Relaxed crystal structures

CdInGaS4 (R3m), relaxed in r2SCAN+rVV10:
{"group": "R3m", "cell": {"a": 3.85, "c": 37.652}, "sites": [["Cd", "3a", 0, 0, 0], ["Ga", "3a", 0, 0, 0.7627], ["In", "3a", 0, 0, 0.2323], ["S", "3a", 0, 0, 0.7046], ["S", "3a", 0, 0, 0.1204], ["S", "3a", 0, 0, 0.2954], ["S", "3a", 0, 0, 0.8685]]}

HgCdS2 (R3m), relaxed in r2SCAN+rVV10:
{"group": "R3m", "cell": {"a": 4.157, "c": 20.295}, "sites": [["Cd", "3a", 0, 0, 0], ["Hg", "3a", 0, 0, 0.5009], ["S", "3a", 0, 0, 0.125], ["S", "3a", 0, 0, 0.6268]]}

TlAgCd2Te3 (R3m), relaxed in r2SCAN+rVV10:
{"group": "R3m", "cell": {"a": 4.658, "c": 36.14}, "sites": [["Tl", "3a", 0, 0, 0], ["Ag", "3a", 0, 0, 0.1681], ["Cd", "3a", 0, 0, 0.4211], ["Cd", "3a", 0, 0, 0.5777], ["Te", "3a", 0, 0, 0.7264], ["Te", "3a", 0, 0, 0.4992], ["Te", "3a", 0, 0, 0.273]]}

TlBiCdTe3 (R3m), relaxed in r2SCAN+rVV10:
{"group": "R3m", "cell": {"a": 4.548, "c": 35.236}, "sites": [["Tl", "3a", 0, 0, 0], ["Bi", "3a", 0, 0, 0.2234], ["Cd", "3a", 0, 0, 0.7619], ["Te", "3a", 0, 0, 0.3985], ["Te", "3a", 0, 0, 0.8424], ["Te", "3a", 0, 0, 0.6074]]}

Hg2CdTe3 (R3m), relaxed in r2SCAN+rVV10:
{"group": "R3m", "cell": {"a": 4.609, "c": 33.98}, "sites": [["Cd", "3a", 0, 0, 0], ["Hg", "3a", 0, 0, 0.778], ["Hg", "3a", 0, 0, 0.5556], ["Te", "3a", 0, 0, 0.0834], ["Te", "3a", 0, 0, 0.861], ["Te", "3a", 0, 0, 0.6391]]}

TlBiCd3Te5 (R3m), relaxed in r2SCAN+rVV10:
{"group": "R3m", "cell": {"a": 4.571, "c": 58.162}, "sites": [["Tl", "3a", 0, 0, 0], ["Bi", "3a", 0, 0, 0.8659], ["Cd", "3a", 0, 0, 0.3901], ["Cd", "3a", 0, 0, 0.1217], ["Cd", "3a", 0, 0, 0.61], ["Te", "3a", 0, 0, 0.7049], ["Te", "3a", 0, 0, 0.4385], ["Te", "3a", 0, 0, 0.1701], ["Te", "3a", 0, 0, 0.5617], ["Te", "3a", 0, 0, 0.2952]]}

TlBiCdSe3 (R3m), relaxed in r2SCAN+rVV10:
{"group": "R3m", "cell": {"a": 4.263, "c": 33.631}, "sites": [["Tl", "3a", 0, 0, 0], ["Bi", "3a", 0, 0, 0.2222], ["Cd", "3a", 0, 0, 0.7634], ["Se", "3a", 0, 0, 0.4006], ["Se", "3a", 0, 0, 0.8424], ["Se", "3a", 0, 0, 0.6053]]}

TlCdSbTe3 (R3m), relaxed in r2SCAN+rVV10:
{"group": "R3m", "cell": {"a": 4.494, "c": 35.151}, "sites": [["Tl", "3a", 0, 0, 0], ["Sb", "3a", 0, 0, 0.2241], ["Cd", "3a", 0, 0, 0.7641], ["Te", "3a", 0, 0, 0.3994], ["Te", "3a", 0, 0, 0.8448], ["Te", "3a", 0, 0, 0.6067]]}

TlBiCdTe3 (Cmcm), relaxed in r2SCAN+rVV10:
{"group": "Cmcm", "cell": {"a": 4.546, "b": 14.832, "c": 11.735}, "sites": [["Tl", "4c", 0, 0.7572, 0.25], ["Bi", "4a", 0, 0, 0], ["Cd", "4c", 0, 0.4602, 0.25], ["Te", "8f", 0, 0.3566, 0.0494], ["Te", "4c", 0, 0.0801, 0.25]]}

TlBiCdTe3 (P63mc), relaxed in r2SCAN+rVV10:
{"group": "P6_3mc", "cell": {"a": 4.544, "c": 23.52}, "sites": [["Tl", "2b", "1/3", "2/3", 0], ["Bi", "2a", 0, 0, 0.335], ["Cd", "2b", "1/3", "2/3", 0.643], ["Te", "2a", 0, 0, 0.098], ["Te", "2b", "1/3", "2/3", 0.7637], ["Te", "2b", "1/3", "2/3", 0.4114]]}
